Relaxed surfaces of KNbO2 (P63/mmc)

Miller indices refer to the conventional cell with roughly a = 3.0 Å, c = 12.9 Å. A slab's termination, or an adsorbate's site, needn't be the most stable one. Unless it was free, the lattice is the bulk crystal's, which may come from another functional.

A (10-11) slab (16 K, 16 Nb and 32 O atoms), relaxed in r2SCAN:
64
Lattice="6.0196 0 0 1.5049 13.1406 0 0 0 25.779" pbc="T T F"
K 6.02 1.153 7.063
Nb 3.019 9.558 8.224
Nb 6.01 9.558 8.223
K 3.009 5.982 8.341
K 6.02 6.033 8.462
O 1.509 8.183 8.726
O 4.51 8.181 8.733
O 1.474 1.789 9.049
O 4.548 1.789 9.049
O 1.504 10.718 9.104
O 4.515 10.705 9.104
O 1.509 4.241 9.566
O 4.51 4.24 9.565
Nb 3.01 2.82 10.043
K 3.025 12.645 10.021
K 6.004 12.644 10.021
Nb 6.02 2.836 10.076
Nb 1.505 9.218 10.671
Nb 4.514 9.212 10.683
O 3.008 7.862 11.291
O 6.021 7.858 11.286
O 3.01 1.218 11.471
O 6.019 1.222 11.485
K 1.511 5.806 11.54
K 4.509 5.804 11.538
O 3.01 10.345 11.699
O 6.019 10.343 11.698
O 3.01 3.683 11.986
O 6.02 3.692 12.006
Nb 1.508 2.285 12.574
Nb 4.512 2.287 12.575
K 1.504 12.107 12.884
K 4.515 12.106 12.896
Nb 3.007 8.787 13.205
Nb 6.022 8.786 13.204
O 1.505 7.389 13.793
O 4.514 7.38 13.773
O 1.504 0.728 14.08
O 4.516 0.73 14.081
K 3.004 5.266 14.239
K 6.026 5.268 14.241
O 1.504 9.854 14.308
O 4.515 9.85 14.294
O 1.507 3.21 14.488
O 4.513 3.215 14.493
Nb 3.009 1.855 15.108
Nb 6.02 1.861 15.096
Nb 4.515 8.237 15.703
Nb 1.505 8.253 15.736
K 2.995 11.568 15.758
K 6.035 11.569 15.758
O 3.005 6.832 16.213
O 6.025 6.832 16.214
O 3.01 0.354 16.675
O 6.02 0.367 16.675
O 3.041 9.283 16.73
O 5.986 9.283 16.73
O 6.024 2.892 17.046
O 3.005 2.889 17.053
K 4.514 5.039 17.317
K 1.506 5.09 17.438
Nb 1.496 1.514 17.555
Nb 4.524 1.515 17.556
K 4.514 9.919 18.716

A (10-10) slab (8 K, 8 Nb and 16 O atoms), relaxed in r2SCAN:
32
Lattice="3.0098 0 0 0 12.8795 0 0 0 26.8551" pbc="T T F"
Nb 1.505 9.66 8.051
O 0 8.361 8.75
O 0 10.958 8.75
K 1.505 0.246 9.068
K 1.505 6.193 9.068
O 0 1.942 10.423
O 0 4.497 10.423
Nb 0 9.66 10.512
Nb 1.505 3.22 11.203
O 1.505 8.398 11.332
O 1.505 10.922 11.332
K 0 6.445 12.06
K 0 12.874 12.06
O 1.505 1.963 12.926
O 1.505 4.476 12.926
Nb 1.505 9.66 13.075
Nb 0 3.22 13.78
O 0 8.403 13.929
O 0 10.916 13.929
K 1.505 0.006 14.795
K 1.505 6.434 14.795
O 0 1.958 15.523
O 0 4.482 15.523
Nb 0 9.66 15.652
Nb 1.505 3.22 16.343
O 1.505 8.382 16.432
O 1.505 10.937 16.432
K 0 6.686 17.787
K 0 12.633 17.787
O 1.505 1.922 18.105
O 1.505 4.518 18.105
Nb 0 3.22 18.804

A (20-23) slab (18 K, 18 Nb and 36 O atoms), relaxed in r2SCAN with the first 29 atoms held:
72
Lattice="3.0098 0 0 1.5049 26.9197 0 0 0 26.9916" pbc="T T F"
O 1.505 9.207 11.478
Nb 1.505 21.315 11.521
K 3.01 24.648 11.625
Nb 3.01 1.062 11.729
O 3.01 13.169 11.773
O 3.01 19.836 11.98
K 1.505 17.729 12.249
O 3.01 15.622 12.517
O 3.01 22.289 12.725
Nb 1.505 7.476 12.768
K 3.01 10.81 12.872
Nb 1.505 14.143 12.976
O 1.505 26.251 13.02
O 3.01 5.998 13.227
K 1.505 3.891 13.496
O 3.01 1.783 13.764
O 3.01 8.45 13.972
Nb 3.01 20.558 14.015
K 1.505 23.891 14.119
Nb 1.505 0.305 14.223
O 1.505 12.412 14.267
O 1.505 19.079 14.475
K 3.01 16.972 14.743
O 1.505 14.865 15.011
O 1.505 21.531 15.219
Nb 3.01 6.719 15.262
K 1.505 10.053 15.366
Nb 3.01 13.386 15.47
O 3.01 25.494 15.514
K 3.01 13.651 7.287
K 1.505 5.179 7.887
Nb 1.505 8.823 7.934
K 3.01 25.675 8.137
O 3.01 7.388 8.25
O 3.01 0.771 8.285
O 3.01 3.238 8.839
O 3.01 9.854 8.962
K 3.01 18.388 9.247
Nb 3.01 22.024 9.153
Nb 1.505 1.803 9.263
O 1.505 13.995 9.348
O 1.505 20.587 9.448
K 1.505 11.614 10.137
O 1.505 16.379 10.157
O 1.505 23.041 10.212
Nb 3.01 8.185 10.319
Nb 3.01 14.933 10.525
O 1.505 0.122 10.553
O 1.505 6.76 10.763
K 3.01 4.677 10.894
O 1.505 2.526 11.268
O 1.505 5.26 15.735
K 3.01 3.108 16.142
O 1.505 1.03 16.19
O 1.505 7.672 16.428
Nb 1.505 19.75 16.499
Nb 1.505 26.542 16.663
O 3.01 11.661 16.775
O 3.01 18.292 16.834
K 3.009 23.052 17.095
O 3.01 14.115 17.541
O 3.01 20.658 17.487
Nb 1.505 6.015 17.733
K 1.505 16.322 17.736
Nb 1.505 12.679 17.836
O 1.505 24.959 18.142
O 3.01 4.586 18.179
O 3.01 0.55 18.668
O 3.01 7.058 18.704
K 1.505 9.07 18.856
Nb 3.01 26.065 19.077
K 1.505 2.737 19.226

A (10-11) slab (8 K, 8 Nb and 16 O atoms), relaxed in r2SCAN with the first 13 atoms held:
32
Lattice="3.0098 0 0 1.5049 13.1406 0 0 0 25.5661" pbc="T T F"
O 3.01 7.867 11.145
O 3.01 1.211 11.571
K 1.505 5.795 11.612
O 3.01 10.379 11.653
O 3.01 3.722 12.079
Nb 1.505 2.294 12.677
K 1.505 12.107 12.89
Nb 3.01 8.778 13.102
O 1.505 7.35 13.7
O 1.505 0.693 14.126
K 3.01 5.278 14.167
O 1.505 9.862 14.208
O 1.505 3.205 14.634
K 3.01 1.058 7.117
Nb 3.01 9.755 8.164
K 3.01 6.141 8.548
O 1.505 8.358 8.56
O 1.505 1.789 9.084
O 1.505 10.832 9.122
O 1.505 4.247 9.654
Nb 3.01 2.842 10.158
K 3.01 12.661 10.151
Nb 1.505 9.262 10.595
Nb 3.01 1.827 15.184
Nb 1.505 8.218 15.649
K 3.01 11.521 15.869
O 3.01 6.799 16.121
O 3.01 9.209 16.552
O 3.01 0.334 16.75
O 3.01 2.85 17.145
K 1.505 5.047 17.3
Nb 1.505 1.478 17.626

A (10-11) slab (8 K, 8 Nb and 16 O atoms), relaxed in r2SCAN with the first 13 atoms held:
32
Lattice="3.0098 0 0 1.5049 13.1406 0 0 0 25.5661" pbc="T T F"
O 3.01 7.867 11.145
O 3.01 1.211 11.571
K 1.505 5.795 11.612
O 3.01 10.379 11.653
O 3.01 3.722 12.079
Nb 1.505 2.294 12.677
K 1.505 12.107 12.89
Nb 3.01 8.778 13.102
O 1.505 7.35 13.7
O 1.505 0.693 14.126
K 3.01 5.278 14.167
O 1.505 9.862 14.208
O 1.505 3.205 14.634
K 3.01 1.145 7.097
Nb 3.01 9.733 8.161
K 3.01 6.127 8.535
O 1.505 8.332 8.578
O 1.505 1.791 9.083
O 1.505 10.829 9.113
O 1.505 4.244 9.657
K 3.01 12.657 10.14
Nb 3.01 2.842 10.161
Nb 1.505 9.261 10.591
Nb 3.01 1.828 15.185
Nb 1.505 8.218 15.647
K 3.01 11.524 15.871
O 3.01 6.8 16.12
O 3.01 9.209 16.552
O 3.01 0.334 16.751
O 3.01 2.854 17.142
K 1.505 5.049 17.304
Nb 1.505 1.481 17.625

A (11-22) slab (14 K, 14 Nb and 28 O atoms), relaxed in r2SCAN with the first 20 atoms held:
56
Lattice="5.2131 0 0 0 13.2265 0 0 0 25.3768" pbc="T T F"
O 1.738 1.203 11.152
O 0.869 7.816 11.152
Nb 3.475 2.45 11.444
Nb 4.344 9.064 11.444
O 1.738 3.698 11.735
O 0.869 10.312 11.735
K 0 5.586 12.176
K 2.607 12.199 12.176
O 4.344 0.86 12.617
O 3.475 7.473 12.617
Nb 0.869 2.108 12.909
Nb 1.738 8.721 12.909
O 4.344 3.356 13.201
O 3.475 9.969 13.201
K 2.607 5.243 13.642
K 0 11.857 13.642
O 1.738 0.518 14.083
O 0.869 7.131 14.083
Nb 3.475 1.766 14.374
Nb 4.344 8.379 14.374
K 0.925 2.743 6.117
K 1.682 9.357 6.117
O 1.891 1.74 8.337
K 5.126 5.976 8.285
O 0.716 8.353 8.337
K 2.693 12.589 8.285
Nb 3.289 2.981 8.684
Nb 4.531 9.594 8.684
O 1.901 4.288 8.792
O 0.706 10.901 8.792
O 4.337 1.545 9.724
O 3.483 8.158 9.724
Nb 0.843 2.748 9.994
Nb 1.763 9.361 9.994
O 4.367 4.005 10.22
O 3.453 10.618 10.22
K 2.575 5.989 10.497
K 0.031 12.603 10.497
O 1.714 2.988 14.625
O 0.893 9.601 14.625
K 0.019 4.848 15.363
K 2.588 11.461 15.363
O 4.373 0.23 15.628
O 3.446 6.844 15.628
Nb 0.834 1.483 15.814
Nb 1.773 8.097 15.814
O 4.349 2.671 16.086
O 3.471 9.284 16.086
O 0.704 6.576 17.018
O 1.903 13.19 17.018
Nb 3.251 1.291 17.135
Nb 4.568 7.904 17.135
O 1.891 2.556 17.411
O 0.715 9.17 17.411
K 2.494 4.985 17.944
K 0.113 11.598 17.944
